Relaxed structures from a DFT study of In on Ga's site next to interstitial H in GaN (P63mc)

They can include metastable forms, forms that only their symmetry keeps from distorting, and reference structures, such as a clean host or a free molecule. Many lattices were held, and may come from another functional. Learned potentials proposed many of the starting structures, and made any amorphous part.

A supercell with the defect (35 Ga, 1 H, 1 In and 36 N atoms, charge +1), relaxed in r2SCAN:
73
Lattice="-7.9599 2.7574 5.1846 7.9599 -2.7574 5.1846 4.7759 8.2721 5.1846" pbc="T T T"
N -0.003 1.84 1.951
Ga -1.594 0.922 2.589
Ga 1.572 0.912 2.605
N 6.344 -1.863 4.538
N -1.58 0.946 4.536
N 1.584 0.925 4.544
N 4.76 0.908 4.547
N -3.186 3.672 4.544
N -0.008 3.68 4.565
N 3.195 3.671 4.587
Ga 4.769 -0.931 5.182
Ga -3.175 1.829 5.182
Ga 0.001 1.843 5.187
Ga 3.177 1.818 5.177
Ga 6.337 1.827 5.187
Ga -1.592 4.596 5.195
Ga 1.583 4.601 5.172
Ga 4.799 4.598 5.175
Ga 3.188 7.345 5.185
N 4.773 -0.925 7.133
N -3.184 1.837 7.132
N -0.004 1.824 7.129
N 3.179 1.826 7.128
N 6.37 1.837 7.142
N -1.612 4.603 7.133
N 1.563 4.612 7.149
N 4.79 4.603 7.126
N 7.973 4.595 7.133
N -0.012 7.367 7.126
N 3.2 7.36 7.128
N 6.368 7.353 7.138
N -4.785 4.589 7.166
Ga 3.169 3.688 7.611
Ga -0.038 3.657 7.741
Ga 1.593 6.479 7.738
Ga -1.597 0.917 7.776
Ga 1.585 0.919 7.774
Ga 4.776 0.904 7.766
Ga 7.947 0.906 7.806
Ga -3.182 3.664 7.788
Ga 6.387 3.682 7.764
Ga 9.563 3.694 7.804
Ga -4.75 6.419 7.83
Ga -1.574 6.43 7.788
Ga 4.779 6.438 7.774
Ga 7.962 6.438 7.775
Ga -0.005 9.2 7.776
H 4.269 3.051 9.323
N 3.421 3.542 9.633
N 1.563 0.908 9.73
N -0.104 3.594 9.675
N 6.379 3.682 9.727
N 9.555 3.68 9.747
N -1.572 6.425 9.735
N 7.953 6.436 9.724
N 4.78 6.461 9.73
N 1.618 6.565 9.671
N -3.184 9.188 9.729
N -0.006 9.213 9.728
Ga 3.151 1.693 10.44
Ga -0.043 1.798 10.372
In 1.589 4.597 10.357
Ga 7.973 4.604 10.365
Ga 4.891 4.694 10.443
Ga 0 7.385 10.366
Ga 3.205 7.404 10.371
Ga 6.381 7.373 10.372
Ga -1.605 10.096 10.375
N 3.185 7.352 12.319
N 6.366 7.358 12.321
N 4.781 4.601 12.354
N 1.614 4.581 12.451
Ga 4.777 6.453 12.974

A supercell with the defect (35 Ga, 1 H, 1 In and 36 N atoms, charge +1), relaxed in HSE06:
73
Lattice="-7.9599 2.7574 5.1846 7.9599 -2.7574 5.1846 4.7759 8.2721 5.1846" pbc="T T T"
N -0.003 1.841 1.952
Ga -1.594 0.922 2.588
Ga 1.572 0.912 2.605
N 6.345 -1.862 4.539
N -1.581 0.946 4.537
N 1.583 0.925 4.545
N 4.761 0.909 4.547
N -3.187 3.673 4.544
N -0.008 3.681 4.566
N 3.195 3.671 4.586
Ga 4.769 -0.931 5.181
Ga -3.175 1.829 5.181
Ga 0.001 1.843 5.187
Ga 3.177 1.818 5.175
Ga 6.337 1.827 5.185
Ga -1.592 4.596 5.194
Ga 1.583 4.602 5.171
Ga 4.799 4.599 5.173
Ga 3.188 7.345 5.185
N 4.773 -0.924 7.134
N -3.184 1.837 7.132
N -0.004 1.825 7.13
N 3.179 1.826 7.128
N 6.37 1.836 7.142
N -1.611 4.602 7.134
N 1.565 4.611 7.15
N 4.79 4.603 7.125
N 7.973 4.594 7.134
N -0.011 7.366 7.126
N 3.199 7.36 7.128
N 6.368 7.352 7.139
N -4.785 4.588 7.166
Ga 3.17 3.688 7.609
Ga -0.036 3.657 7.742
Ga 1.594 6.478 7.738
Ga -1.597 0.917 7.775
Ga 1.585 0.919 7.774
Ga 4.775 0.905 7.764
Ga 7.947 0.906 7.806
Ga -3.181 3.664 7.787
Ga 6.386 3.681 7.763
Ga 9.563 3.694 7.804
Ga -4.751 6.42 7.828
Ga -1.575 6.43 7.787
Ga 4.779 6.438 7.773
Ga 7.962 6.438 7.774
Ga -0.005 9.2 7.775
H 4.268 3.051 9.33
N 3.419 3.544 9.635
N 1.564 0.908 9.732
N -0.1 3.596 9.677
N 6.377 3.682 9.728
N 9.555 3.68 9.747
N -1.572 6.426 9.735
N 7.953 6.436 9.725
N 4.78 6.46 9.732
N 1.618 6.561 9.673
N -3.184 9.188 9.73
N -0.006 9.213 9.728
Ga 3.151 1.692 10.44
Ga -0.043 1.799 10.372
In 1.587 4.598 10.358
Ga 7.973 4.605 10.364
Ga 4.892 4.694 10.442
Ga 0.001 7.385 10.365
Ga 3.204 7.403 10.371
Ga 6.381 7.373 10.371
Ga -1.605 10.096 10.374
N 3.185 7.352 12.32
N 6.366 7.357 12.322
N 1.614 4.582 12.448
N 4.781 4.601 12.353
Ga 4.777 6.452 12.973

A supercell with the defect (35 Ga, 1 H, 1 In and 36 N atoms, charge +1), relaxed in PBEsol:
73
Lattice="-7.9599 2.7574 5.1846 7.9599 -2.7574 5.1846 4.7759 8.2721 5.1846" pbc="T T T"
N -0.004 1.84 1.951
Ga -1.594 0.923 2.589
Ga 1.572 0.912 2.606
N 6.344 -1.862 4.538
N -1.581 0.947 4.536
N 1.583 0.926 4.544
N 4.761 0.909 4.546
N -3.188 3.674 4.543
N -0.008 3.681 4.564
N 3.196 3.671 4.586
Ga 4.768 -0.93 5.182
Ga -3.176 1.829 5.182
Ga 0 1.843 5.187
Ga 3.177 1.819 5.177
Ga 6.337 1.828 5.187
Ga -1.593 4.596 5.195
Ga 1.583 4.601 5.171
Ga 4.798 4.599 5.174
Ga 3.187 7.345 5.185
N 4.772 -0.924 7.133
N -3.184 1.838 7.131
N -0.004 1.825 7.129
N 3.178 1.826 7.127
N 6.369 1.837 7.142
N -1.612 4.603 7.133
N 1.564 4.612 7.148
N 4.79 4.604 7.124
N 7.972 4.594 7.133
N -0.012 7.366 7.125
N 3.2 7.36 7.127
N 6.368 7.353 7.138
N -4.785 4.588 7.167
Ga 3.17 3.688 7.614
Ga -0.036 3.658 7.741
Ga 1.594 6.478 7.736
Ga -1.597 0.918 7.776
Ga 1.585 0.92 7.774
Ga 4.774 0.906 7.765
Ga 7.946 0.906 7.806
Ga -3.181 3.664 7.788
Ga 6.385 3.682 7.764
Ga 9.563 3.695 7.804
Ga -4.75 6.419 7.828
Ga -1.575 6.431 7.788
Ga 4.779 6.439 7.774
Ga 7.962 6.438 7.774
Ga -0.006 9.2 7.776
H 4.295 3.034 9.331
N 3.427 3.539 9.63
N 1.561 0.907 9.73
N -0.104 3.593 9.674
N 6.376 3.683 9.727
N 9.555 3.68 9.746
N -1.572 6.426 9.734
N 7.952 6.437 9.723
N 4.779 6.463 9.73
N 1.619 6.565 9.67
N -3.184 9.188 9.729
N -0.006 9.212 9.728
Ga 3.146 1.693 10.442
Ga -0.044 1.798 10.373
In 1.591 4.596 10.357
Ga 7.972 4.604 10.364
Ga 4.888 4.696 10.444
Ga 0 7.383 10.367
Ga 3.204 7.404 10.372
Ga 6.381 7.373 10.372
Ga -1.605 10.095 10.375
N 3.185 7.353 12.319
N 6.365 7.358 12.321
N 4.782 4.602 12.354
N 1.614 4.582 12.452
Ga 4.777 6.453 12.975

A supercell with the defect (35 Ga, 1 H, 1 In and 36 N atoms, charge +1), relaxed in RPBE:
73
Lattice="-7.9599 2.7574 5.1846 7.9599 -2.7574 5.1846 4.7759 8.2721 5.1846" pbc="T T T"
N -0.004 1.841 1.951
Ga -1.594 0.922 2.589
Ga 1.572 0.912 2.606
N 6.343 -1.863 4.538
N -1.58 0.947 4.535
N 1.583 0.926 4.545
N 4.761 0.909 4.547
N -3.188 3.672 4.544
N -0.009 3.681 4.565
N 3.196 3.671 4.59
Ga 4.768 -0.931 5.182
Ga -3.175 1.828 5.181
Ga 0 1.844 5.187
Ga 3.177 1.818 5.177
Ga 6.338 1.828 5.188
Ga -1.594 4.596 5.194
Ga 1.582 4.601 5.172
Ga 4.8 4.598 5.174
Ga 3.188 7.344 5.185
N 4.773 -0.924 7.133
N -3.184 1.837 7.131
N -0.004 1.824 7.129
N 3.178 1.825 7.128
N 6.37 1.837 7.142
N -1.614 4.604 7.133
N 1.56 4.614 7.15
N 4.791 4.604 7.126
N 7.973 4.594 7.133
N -0.013 7.368 7.125
N 3.201 7.36 7.127
N 6.368 7.353 7.139
N -4.785 4.589 7.169
Ga 3.167 3.69 7.608
Ga -0.038 3.657 7.74
Ga 1.593 6.48 7.736
Ga -1.597 0.918 7.776
Ga 1.585 0.92 7.775
Ga 4.775 0.906 7.766
Ga 7.946 0.907 7.805
Ga -3.181 3.664 7.788
Ga 6.385 3.682 7.765
Ga 9.563 3.694 7.802
Ga -4.749 6.419 7.831
Ga -1.574 6.43 7.789
Ga 4.779 6.438 7.774
Ga 7.962 6.438 7.774
Ga -0.006 9.2 7.777
H 4.285 3.041 9.322
N 3.429 3.538 9.63
N 1.56 0.908 9.73
N -0.103 3.593 9.674
N 6.378 3.683 9.727
N 9.555 3.68 9.746
N -1.571 6.424 9.735
N 7.952 6.437 9.723
N 4.779 6.463 9.729
N 1.62 6.565 9.67
N -3.184 9.188 9.729
N -0.006 9.212 9.728
Ga 3.147 1.692 10.443
Ga -0.044 1.797 10.374
In 1.596 4.593 10.354
Ga 7.973 4.605 10.364
Ga 4.89 4.697 10.446
Ga 0 7.382 10.367
Ga 3.205 7.405 10.373
Ga 6.381 7.373 10.372
Ga -1.605 10.096 10.375
N 3.185 7.352 12.319
N 6.365 7.358 12.321
N 4.78 4.601 12.357
N 1.615 4.581 12.451
Ga 4.777 6.454 12.975

A supercell with the defect (77 Ga, 1 H, 1 In and 78 N atoms, charge +1), relaxed in r2SCAN:
157
Lattice="11.1438 -2.7574 5.1846 -1.592 -8.2721 10.3692 6.3679 -5.5148 -10.3692" pbc="T T T"
N 7.964 -6.435 -8.415
Ga 6.373 -7.349 -7.774
N 9.555 -7.351 -5.825
N 12.734 -7.359 -5.803
N 6.374 -7.34 -5.823
N 4.778 -4.584 -5.827
Ga 6.388 -9.164 -5.181
Ga 9.554 -9.187 -5.185
Ga 4.787 -6.414 -5.184
Ga 7.967 -6.431 -5.186
Ga 11.143 -6.437 -5.18
N 6.368 -9.192 -3.23
N 9.547 -9.187 -3.233
N 12.735 -9.193 -3.225
N 15.925 -9.189 -3.224
N 4.776 -6.438 -3.233
N 7.959 -6.436 -3.232
N 11.142 -6.438 -3.228
N 3.181 -3.677 -3.234
N 6.363 -3.692 -3.249
Ga 4.779 -10.092 -2.566
Ga 7.961 -10.108 -2.589
Ga 11.138 -10.1 -2.593
Ga 14.333 -10.1 -2.591
Ga 6.367 -7.353 -2.592
Ga 9.548 -7.354 -2.591
Ga 12.739 -7.354 -2.593
Ga 15.922 -7.349 -2.593
Ga 4.768 -4.603 -2.597
Ga 7.951 -4.601 -2.604
N 6.375 -12.868 -0.629
N 4.775 -10.112 -0.624
N 7.961 -10.113 -0.637
N 11.138 -10.089 -0.641
N 14.343 -10.076 -0.641
N 3.176 -7.365 -0.639
N 6.359 -7.365 -0.639
N 12.742 -7.351 -0.642
N 9.548 -7.349 -0.637
N 4.748 -4.626 -0.645
N 7.933 -4.614 -0.643
N 11.143 -4.605 -0.637
N 3.162 -1.845 -0.643
Ga 4.787 -11.948 0.018
Ga 7.969 -11.949 0.005
Ga 11.137 -11.915 -0.005
Ga 14.35 -11.89 0.007
Ga 3.183 -9.194 0.015
Ga 6.369 -9.199 0.008
Ga 9.546 -9.186 0.003
Ga 12.739 -9.184 -0.001
Ga 4.763 -6.453 0.001
Ga 7.943 -6.461 0.002
Ga 11.154 -6.454 -0.002
Ga 14.33 -6.432 -0.001
Ga 3.172 -3.684 -0.002
Ga 6.324 -3.724 0.003
Ga 1.584 -0.921 0.006
Ga 9.519 -3.827 0.072
N 9.563 -14.713 1.948
N 11.156 -11.956 1.947
N 1.594 -6.43 1.949
N 11.144 -6.435 1.949
N 7.969 -11.951 1.957
N 4.782 -11.947 1.963
N 14.331 -11.949 1.956
N 3.182 -9.192 1.962
N 6.37 -9.193 1.96
N 9.552 -9.194 1.956
N 12.736 -9.193 1.951
N 4.775 -6.437 1.952
N 7.958 -6.435 1.953
N 3.183 -3.676 1.95
N 6.364 -3.681 1.952
N 9.545 -3.687 1.981
Ga 6.374 -12.87 2.589
Ga 9.562 -12.873 2.587
Ga 12.745 -12.852 2.627
Ga 4.776 -10.109 2.594
Ga 7.961 -10.112 2.595
Ga 11.147 -10.113 2.587
Ga 14.327 -10.106 2.595
Ga 3.184 -7.353 2.589
Ga 6.365 -7.354 2.591
Ga 9.553 -7.353 2.587
Ga 12.735 -7.357 2.591
Ga 1.594 -4.592 2.591
Ga 4.768 -4.6 2.592
Ga 7.942 -4.605 2.613
Ga 11.151 -4.609 2.609
Ga 6.357 -1.856 2.625
Ga 3.187 -1.839 2.592
N 6.37 -12.869 4.538
N 9.56 -12.873 4.54
N 1.585 -10.108 4.543
N 4.772 -10.107 4.548
N 11.147 -10.115 4.54
N 3.189 -7.351 4.539
N 12.728 -7.357 4.543
N 6.369 -7.345 4.546
N 9.555 -7.347 4.537
N 1.594 -4.592 4.546
N 4.775 -4.591 4.542
N 14.343 -15.632 4.578
N 12.735 -12.866 4.568
N 7.958 -10.108 4.557
N 7.957 -4.591 4.554
N 11.14 -4.598 4.552
Ga 12.738 -14.71 5.19
Ga 4.779 -11.951 5.17
Ga 7.963 -11.963 5.158
Ga 11.141 -11.948 5.19
Ga 3.175 -9.187 5.173
Ga 6.355 -9.181 5.164
Ga 9.565 -9.182 5.158
Ga 12.736 -9.193 5.179
Ga 1.616 -6.428 5.186
Ga 4.773 -6.426 5.174
Ga 7.967 -6.43 5.176
Ga 11.145 -6.435 5.187
Ga 6.364 -3.682 5.197
Ga 9.552 -3.683 5.2
N 12.736 -14.705 7.141
N 7.955 -11.96 7.118
N 11.136 -11.944 7.146
N 3.163 -9.185 7.122
N 6.336 -9.172 7.145
N 9.559 -9.18 7.118
N 1.592 -6.432 7.138
N 4.762 -6.419 7.123
N 7.974 -6.421 7.123
N 11.147 -6.431 7.14
Ga 7.941 -10.098 7.607
Ga 4.733 -10.132 7.732
Ga 6.367 -7.303 7.734
Ga 9.551 -12.881 7.767
Ga 12.732 -12.869 7.777
Ga 1.583 -10.114 7.776
Ga 11.156 -10.101 7.765
Ga 0.017 -7.357 7.796
Ga 3.185 -7.352 7.773
Ga 9.555 -7.343 7.768
H 9.045 -10.736 9.324
N 8.197 -10.245 9.632
N 4.672 -10.198 9.669
N 11.156 -10.104 9.733
N 3.197 -7.36 9.729
N 9.559 -7.321 9.728
N 6.395 -7.219 9.67
Ga 11.153 -11.954 10.383
Ga 3.15 -9.202 10.364
In 6.361 -9.187 10.355
Ga 9.668 -9.088 10.443
N 11.135 -11.946 12.328
N 6.392 -9.207 12.448
N 9.559 -9.183 12.353
Ga 7.988 -10.127 13.016
